Relaxed structures: CoAl(110) on Zr-ended Zr2SnC(0001) (211 MAX structure)

The metal film is strained to fit the substrate, and the learned potential PET-MAD placed it. DFT then relaxed the substrate's upper half and the film's two nearest planes, with the rest of the film rigid.

The substrate's slab alone (14 C, 14 Sn and 28 Zr atoms), relaxed in r2SCAN+rVV10:
56
Lattice="-5.0483 2.9146 0 -3.3655 -11.6585 0 0 0 31.8363" pbc="T T F"
Sn -3.366 -9.714 5.5
Sn -5.049 -6.799 5.5
Sn -6.731 -3.885 5.5
Sn -3.366 -3.885 5.5
Sn -5.049 -0.97 5.5
Sn -1.683 -0.97 5.5
Sn -3.366 1.944 5.5
Zr -6.731 -7.773 8.073
Zr -3.365 -7.773 8.073
Zr -5.048 -4.858 8.073
Zr -1.683 -4.858 8.073
Zr -3.365 -1.944 8.073
Zr -5.048 0.971 8.073
Zr -1.683 0.971 8.073
C -5.048 -8.744 9.316
C -6.731 -5.829 9.316
C -3.366 -5.829 9.316
C -5.048 -2.915 9.316
C -1.683 -2.915 9.316
C -3.366 0 9.316
C 0 0 9.316
Zr -3.365 -9.715 10.563
Zr -5.048 -6.801 10.563
Zr -6.731 -3.886 10.563
Zr -3.365 -3.886 10.563
Zr -5.048 -0.972 10.563
Zr -1.683 -0.972 10.563
Zr -3.366 1.943 10.563
Sn -6.731 -7.772 12.969
Sn -3.365 -7.772 12.969
Sn -5.048 -4.858 12.969
Sn -1.683 -4.858 12.969
Sn -3.365 -1.943 12.969
Sn -5.048 0.972 12.969
Sn -1.683 0.972 12.969
Zr -3.367 -9.72 15.391
Zr -5.05 -6.805 15.391
Zr -6.732 -3.89 15.391
Zr -3.367 -3.89 15.391
Zr -5.05 -0.976 15.391
Zr -1.684 -0.976 15.391
Zr -3.367 1.939 15.391
C -5.05 -8.748 16.645
C -6.732 -5.834 16.645
C -3.367 -5.834 16.645
C -5.05 -2.919 16.645
C -1.684 -2.919 16.645
C -3.367 -0.004 16.645
C -0.002 -0.004 16.645
Zr -6.733 -7.777 17.868
Zr -3.367 -7.777 17.868
Zr -5.05 -4.862 17.868
Zr -1.684 -4.862 17.868
Zr -3.367 -1.947 17.868
Zr -5.05 0.967 17.868
Zr -1.684 0.967 17.868

The strained film alone (24 Al and 24 Co atoms), relaxed in r2SCAN+rVV10:
48
Lattice="-5.0483 2.9146 0 -3.3655 -11.6585 0 0 0 31.8363" pbc="T T F"
Al -4.909 -7.613 20.125
Al -7.433 -6.156 20.125
Al -2.945 -4.213 20.125
Al -5.469 -2.756 20.125
Al -0.982 -0.812 20.125
Al -3.506 0.645 20.125
Co -4.627 -10.043 20.271
Co -7.151 -8.586 20.271
Co -2.664 -6.643 20.271
Co -5.188 -5.186 20.271
Co -3.225 -1.785 20.271
Co -5.749 -0.328 20.271
Al -3.369 -10.774 22.159
Al -5.893 -9.317 22.159
Co -3.648 -8.346 22.202
Co -6.172 -6.888 22.202
Al -3.929 -5.916 22.159
Co -1.685 -4.945 22.202
Al -6.454 -4.459 22.159
Co -4.209 -3.488 22.202
Al -1.966 -2.516 22.159
Al -4.49 -1.059 22.159
Co -2.246 -0.087 22.202
Co -4.77 1.37 22.202
Co -4.629 -10.046 24.143
Co -7.154 -8.588 24.143
Al -4.91 -7.617 24.143
Co -2.666 -6.645 24.143
Al -7.434 -6.16 24.143
Co -5.19 -5.188 24.143
Al -2.947 -4.217 24.143
Al -5.471 -2.759 24.143
Co -3.227 -1.788 24.143
Al -0.983 -0.816 24.143
Co -5.751 -0.33 24.143
Al -3.507 0.641 24.143
Al -3.367 -10.774 26.136
Al -5.891 -9.317 26.136
Co -3.648 -8.346 26.136
Co -6.172 -6.888 26.136
Al -3.928 -5.917 26.136
Co -1.685 -4.945 26.136
Al -6.452 -4.459 26.136
Co -4.209 -3.488 26.136
Al -1.965 -2.516 26.136
Al -4.489 -1.059 26.136
Co -2.245 -0.087 26.136
Co -4.77 1.37 26.136
